Relaxed structures: P63/mmc Mg(10-11) on Ia-3 La2O3(110)

5 cells of Mg(10-11) on 1 of La2O3(110), with [4-51-3] along [1-1-1]; the film is strained by +2.0% and −4.0% in the plane and +0.5% along its normal. The learned potential PET-MAD placed the film on the substrate, for up to three pairs of terminations. DFT then relaxed up to 6 Å on each side of the interface, with the rest of the substrate held and the rest of the film rigid, and the same atoms of each slab alone.

The strained slab of P63/mmc Mg(10-11) alone (Mg50), relaxed in r2SCAN+rVV10:
50
Lattice="9.8162 0 0 -3.2721 9.2548 0 0 0 24" pbc="T T F"
Mg 7.914 1.004 6.903
Mg 5.295 2.856 6.903
Mg 2.678 4.707 6.903
Mg 0.06 6.557 6.902
Mg -2.557 8.409 6.903
Mg 3.524 0.348 7.285
Mg 0.906 2.199 7.284
Mg 8.104 4.05 7.285
Mg 5.487 5.901 7.284
Mg 2.868 7.751 7.286
Mg 5.884 0.909 9.291
Mg 3.266 2.76 9.292
Mg 0.648 4.611 9.291
Mg -1.969 6.462 9.292
Mg 5.229 8.313 9.291
Mg 1.505 0.27 9.762
Mg 8.704 2.12 9.763
Mg 6.086 3.971 9.762
Mg 3.469 5.822 9.763
Mg 0.851 7.673 9.763
Mg 3.869 0.836 11.787
Mg 1.251 2.687 11.787
Mg -1.367 4.537 11.787
Mg 5.832 6.388 11.787
Mg 3.214 8.239 11.787
Mg 9.307 0.199 12.212
Mg 6.69 2.05 12.212
Mg 4.072 3.901 12.212
Mg 1.454 5.752 12.212
Mg -1.163 7.603 12.212
Mg 1.85 0.756 14.2
Mg -0.768 2.607 14.2
Mg 6.431 4.458 14.2
Mg 3.813 6.309 14.2
Mg 1.195 8.16 14.2
Mg 7.29 0.119 14.661
Mg 4.673 1.97 14.661
Mg 2.055 3.821 14.661
Mg -0.563 5.672 14.661
Mg 6.636 7.523 14.661
Mg -0.161 0.687 16.671
Mg 7.038 2.538 16.671
Mg 4.42 4.389 16.671
Mg 1.803 6.24 16.671
Mg -0.815 8.091 16.671
Mg 5.267 0.034 17.067
Mg 2.649 1.885 17.067
Mg 0.032 3.736 17.067
Mg 7.23 5.587 17.067
Mg 4.613 7.438 17.067

The interface (La40Mg50O60), relaxed in r2SCAN+rVV10:
150
Lattice="9.8162 0 0 -3.2721 9.2548 0 0 0 44.8" pbc="T T F"
La 4.711 0.272 6.943
O 0.89 4.561 6.886
O 4.1 2.507 6.955
O 7.115 6.402 7.087
La 4.948 6.988 7.147
La 1.665 2.4 7.174
O 2.652 7.501 7.166
La -1.365 4.477 7.333
O -0.659 2.122 7.424
O 2.568 0.045 7.498
La 1.816 5.771 8.663
O 5.628 8.332 8.83
O 5.627 0.937 8.916
O 4.325 5.663 8.87
La 4.753 3.272 9.05
La -1.796 7.83 8.953
O 7.13 3.611 9.145
O -0.551 5.779 9.147
O 2.262 3.368 9.194
La 8.031 1.32 9.261
O -0.788 9.168 10.745
O 2.236 6.903 10.809
La 4.723 7.082 10.842
La 4.898 0.006 11.047
O -0.532 2.456 10.967
La -1.616 4.638 11.047
O 7.094 6.813 11.098
O 7.343 0.053 11.34
La 1.826 2.185 11.258
O 4.312 2.358 11.257
La -1.45 7.966 12.799
O 7.095 3.458 12.87
O 4.314 5.945 12.884
La 8.367 1.421 13.027
O -0.551 5.642 12.959
La 1.822 6.048 13.027
O 2.231 3.675 13.095
O 0.895 0.901 13.184
O 0.895 8.362 13.17
La 4.722 3.602 13.255
O 4.167 9.246 14.731
La 7.994 4.759 14.802
O -2.488 7.166 14.82
O 4.056 2.019 14.941
La 1.636 2.314 15.031
La 4.908 6.941 15.031
O -0.784 2.609 15.12
O 2.488 6.716 15.242
O 5.649 4.636 15.331
La 1.822 9.123 15.259
La 8.367 1.025 16.806
O 2.377 3.726 16.877
O -0.895 5.52 16.892
O 1.041 0.953 16.967
La 4.722 3.207 17.034
La -1.823 7.834 17.034
O 0.551 8.241 17.102
O 5.993 1.169 17.192
O 5.503 7.937 17.177
La 1.45 5.916 17.263
O 5.76 4.558 18.738
O 8.775 2.271 18.828
La 1.45 2.446 18.81
O 2.721 7.071 18.949
La 4.908 0 19.038
La -1.636 4.627 19.038
O 3.823 2.184 19.128
O -2.231 6.984 19.249
O 0.784 4.697 19.338
La 5.095 6.809 19.267
La 5.098 3.337 20.816
O 6.002 1.016 20.943
O 1.049 1.33 20.909
O 0.555 8.074 20.877
La 8.371 1.43 21.055
La 1.826 6.047 21.05
O 5.513 8.31 21.112
O 7.451 3.742 21.201
O 4.172 5.533 21.189
La -1.811 8.249 21.244
La 4.771 0.139 22.816
O 0.931 4.651 22.822
O 4.058 2.586 22.852
O 7.375 6.693 22.977
La 4.914 6.929 23.037
La 1.678 2.335 23.084
O 2.504 7.219 23.15
O 9.071 2.067 23.295
La -1.427 4.5 23.299
O 2.397 0.011 23.363
O 5.961 1.146 24.494
O 4.382 5.549 24.949
La 1.849 5.648 24.862
La -1.755 7.877 24.96
O 5.724 8.204 24.951
La 4.826 3.203 25.063
La 8.019 1.23 25.208
O 2.257 3.363 25.171
O 7.284 3.632 25.225
O -0.586 5.852 25.165
Mg 5.044 6.842 26.367
Mg -1.529 4.711 26.613
Mg 1.494 2.766 26.94
Mg 3.663 0.835 27.864
Mg 2.926 8.376 27.877
Mg 9.232 0.15 28.32
Mg 6.439 2.159 28.376
Mg 1.171 5.728 28.431
Mg 3.862 4.024 28.458
Mg -1.489 7.432 28.471
Mg -0.673 3.063 29.448
Mg 6.482 4.858 29.745
Mg 1.713 1.011 30.191
Mg 3.776 6.55 30.19
Mg 1.076 8.349 30.283
Mg 7.245 0.375 30.721
Mg 4.582 2.183 30.791
Mg 1.947 4.004 30.817
Mg 6.535 7.746 30.848
Mg -0.663 5.818 30.867
Mg -0.221 0.935 32.747
Mg 6.978 2.786 32.747
Mg 4.36 4.637 32.747
Mg 1.742 6.488 32.747
Mg -0.875 8.338 32.747
Mg 5.218 0.298 33.172
Mg 2.6 2.149 33.172
Mg -0.018 4 33.172
Mg 7.181 5.851 33.172
Mg 4.563 7.702 33.172
Mg 7.576 0.855 35.16
Mg 4.959 2.706 35.16
Mg 2.341 4.557 35.16
Mg -0.277 6.408 35.16
Mg -2.894 8.259 35.16
Mg 3.201 0.219 35.621
Mg 0.583 2.07 35.621
Mg 7.782 3.92 35.621
Mg 5.164 5.771 35.621
Mg 2.546 7.622 35.621
Mg 5.566 0.786 37.632
Mg 2.948 2.637 37.632
Mg 0.331 4.488 37.632
Mg 7.529 6.339 37.632
Mg 4.912 8.19 37.632
Mg 1.177 0.133 38.027
Mg 8.376 1.984 38.027
Mg 5.758 3.835 38.027
Mg 3.14 5.686 38.027
Mg 0.523 7.537 38.027
